Relaxed structures from a DFT study of cyclo[C(CH2)CHCHCHCH] adsorbed on Rh(111)

They can include metastable forms and reference structures, such as a clean host or a free molecule. Learned potentials proposed many of the starting structures, and made any amorphous part.

A slab (C6H6Rh64), relaxed in rev-vdW-DF2 with the first 32 atoms held:
76
Lattice="10.7803 0 0 -5.3901 9.336 0 0 0 22.5" pbc="T T F"
Rh 0 1.556 6
Rh 2.695 1.556 6
Rh 5.39 1.556 6
Rh 8.085 1.556 6
Rh -1.347 3.89 6
Rh 1.347 3.89 6
Rh 4.043 3.89 6
Rh 6.738 3.89 6
Rh -2.695 6.224 6
Rh 0 6.224 6
Rh 2.695 6.224 6
Rh 5.39 6.224 6
Rh -4.043 8.558 6
Rh -1.348 8.558 6
Rh 1.348 8.558 6
Rh 4.043 8.558 6
Rh 1.347 0.778 8.2
Rh 4.043 0.778 8.2
Rh 6.738 0.778 8.2
Rh 9.433 0.778 8.2
Rh 0 3.112 8.2
Rh 2.695 3.112 8.2
Rh 5.39 3.112 8.2
Rh 8.085 3.112 8.2
Rh -1.347 5.446 8.2
Rh 1.347 5.446 8.2
Rh 4.043 5.446 8.2
Rh 6.738 5.446 8.2
Rh -2.695 7.78 8.2
Rh 0 7.78 8.2
Rh 2.695 7.78 8.2
Rh 5.39 7.78 8.2
Rh -0.005 0.027 10.384
Rh 2.689 0.003 10.365
Rh 8.08 0.003 10.362
Rh -1.34 2.342 10.39
Rh 1.329 2.341 10.385
Rh 4.029 2.339 10.36
Rh 6.74 2.339 10.36
Rh -2.681 4.664 10.374
Rh -0.004 4.667 10.375
Rh 2.673 4.665 10.373
Rh 5.384 4.674 10.36
Rh -4.038 7.006 10.364
Rh -1.336 6.991 10.384
Rh 1.326 6.991 10.386
Rh 4.029 7.008 10.364
Rh -0.006 9.333 10.362
Rh 2.716 1.545 12.524
Rh 8.045 1.546 12.526
Rh 5.382 1.563 12.525
Rh 4.056 3.896 12.523
Rh 6.702 3.897 12.523
Rh 5.38 6.237 12.527
Rh -2.741 6.258 12.517
Rh 2.721 6.251 12.519
Rh -4.05 8.568 12.53
Rh -1.352 8.573 12.53
Rh 1.333 8.57 12.527
Rh 4.033 8.568 12.525
Rh -1.404 3.908 12.571
Rh 1.385 3.898 12.568
Rh -0.009 1.548 12.655
Rh -0.008 6.228 12.731
C -1.2 4.232 14.65
C 1.167 4.205 14.648
C -0.027 3.359 14.661
C -0.717 5.626 14.737
C 0.717 5.609 14.735
C -0.038 1.919 14.753
H 9.818 1.476 15.141
H -2.138 3.924 15.12
H 2.097 3.875 15.119
H 0.873 1.465 15.16
H -1.322 6.426 15.165
H 1.343 6.396 15.157

A slab (C6H6Rh64), relaxed in rev-vdW-DF2 with the first 32 atoms held:
76
Lattice="10.7803 0 0 -5.3901 9.336 0 0 0 22.5" pbc="T T F"
Rh 0 1.556 6
Rh 2.695 1.556 6
Rh 5.39 1.556 6
Rh 8.085 1.556 6
Rh -1.347 3.89 6
Rh 1.347 3.89 6
Rh 4.043 3.89 6
Rh 6.738 3.89 6
Rh -2.695 6.224 6
Rh 0 6.224 6
Rh 2.695 6.224 6
Rh 5.39 6.224 6
Rh -4.043 8.558 6
Rh -1.348 8.558 6
Rh 1.348 8.558 6
Rh 4.043 8.558 6
Rh 1.347 0.778 8.2
Rh 4.043 0.778 8.2
Rh 6.738 0.778 8.2
Rh 9.433 0.778 8.2
Rh 0 3.112 8.2
Rh 2.695 3.112 8.2
Rh 5.39 3.112 8.2
Rh 8.085 3.112 8.2
Rh -1.347 5.446 8.2
Rh 1.347 5.446 8.2
Rh 4.043 5.446 8.2
Rh 6.738 5.446 8.2
Rh -2.695 7.78 8.2
Rh 0 7.78 8.2
Rh 2.695 7.78 8.2
Rh 5.39 7.78 8.2
Rh -1.35 2.339 10.363
Rh 1.342 2.334 10.356
Rh 4.035 2.34 10.36
Rh 6.733 2.355 10.366
Rh -2.705 4.687 10.372
Rh -0.009 4.677 10.356
Rh 2.693 4.677 10.358
Rh 5.39 4.685 10.373
Rh -1.377 6.998 10.386
Rh 1.342 7.008 10.36
Rh 4.061 6.998 10.383
Rh 6.732 7.007 10.404
Rh -5.382 9.327 10.381
Rh -2.713 9.326 10.383
Rh -0.015 9.335 10.359
Rh 2.701 9.334 10.357
Rh -0.027 1.594 12.52
Rh 2.704 1.589 12.517
Rh 5.385 1.561 12.524
Rh 8.071 1.562 12.523
Rh -1.333 3.888 12.518
Rh 1.341 3.9 12.524
Rh 4.014 3.888 12.515
Rh 6.731 3.866 12.515
Rh 0.013 6.226 12.526
Rh 2.664 6.228 12.525
Rh -1.319 8.578 12.514
Rh 1.337 8.569 12.526
Rh 3.99 8.582 12.516
Rh -2.665 6.218 12.685
Rh 5.347 6.219 12.681
Rh -4.056 8.639 12.7
C 5.995 5.529 14.688
C 7.472 5.54 14.692
C -2.866 6.908 14.707
C 5.532 6.89 14.705
C -4.064 7.776 14.692
C -4.074 9.19 14.8
H 0.389 0.357 15.091
H 2.233 0.371 15.095
H 5.42 4.68 15.058
H 8.058 4.701 15.066
H -1.913 7.247 15.117
H 4.574 7.213 15.118

A slab (C6H6Rh64), relaxed in rev-vdW-DF2 with the first 32 atoms held:
76
Lattice="10.7803 0 0 -5.3901 9.336 0 0 0 22.5" pbc="T T F"
Rh 0 1.556 6
Rh 2.695 1.556 6
Rh 5.39 1.556 6
Rh 8.085 1.556 6
Rh -1.347 3.89 6
Rh 1.347 3.89 6
Rh 4.043 3.89 6
Rh 6.738 3.89 6
Rh -2.695 6.224 6
Rh 0 6.224 6
Rh 2.695 6.224 6
Rh 5.39 6.224 6
Rh -4.043 8.558 6
Rh -1.348 8.558 6
Rh 1.348 8.558 6
Rh 4.043 8.558 6
Rh 1.347 0.778 8.2
Rh 4.043 0.778 8.2
Rh 6.738 0.778 8.2
Rh 9.433 0.778 8.2
Rh 0 3.112 8.2
Rh 2.695 3.112 8.2
Rh 5.39 3.112 8.2
Rh 8.085 3.112 8.2
Rh -1.347 5.446 8.2
Rh 1.347 5.446 8.2
Rh 4.043 5.446 8.2
Rh 6.738 5.446 8.2
Rh -2.695 7.78 8.2
Rh 0 7.78 8.2
Rh 2.695 7.78 8.2
Rh 5.39 7.78 8.2
Rh 2.689 0.03 10.397
Rh 5.383 -0.001 10.364
Rh 10.775 -0.001 10.362
Rh -1.346 2.334 10.361
Rh 1.351 2.34 10.38
Rh 4.026 2.339 10.379
Rh 6.724 2.335 10.361
Rh 0.01 4.664 10.368
Rh 2.691 4.666 10.393
Rh 5.372 4.666 10.371
Rh 8.08 4.673 10.358
Rh -1.349 7.007 10.363
Rh 1.353 6.99 10.38
Rh 4.023 6.99 10.38
Rh 6.727 7.008 10.361
Rh 2.689 9.33 10.361
Rh -0.043 1.536 12.522
Rh 5.414 1.534 12.52
Rh 8.076 1.557 12.523
Rh -1.378 3.895 12.518
Rh 6.749 3.894 12.518
Rh -2.707 6.23 12.528
Rh -0.039 6.241 12.519
Rh 5.405 6.236 12.52
Rh -4.055 8.554 12.527
Rh -1.357 8.552 12.532
Rh 1.339 8.56 12.529
Rh 4.029 8.557 12.526
Rh 1.298 3.894 12.574
Rh 4.074 3.886 12.574
Rh 2.687 1.549 12.738
Rh 2.685 6.237 12.662
C 1.955 2.154 14.74
C 3.388 2.163 14.742
C 1.48 3.549 14.659
C 3.845 3.565 14.657
C 2.655 4.416 14.675
C 2.648 5.857 14.761
H 0.538 3.86 15.12
H 4.778 3.89 15.125
H 1.345 1.351 15.157
H 4.008 1.371 15.162
H 1.725 6.3 15.153
H 3.559 6.31 15.168
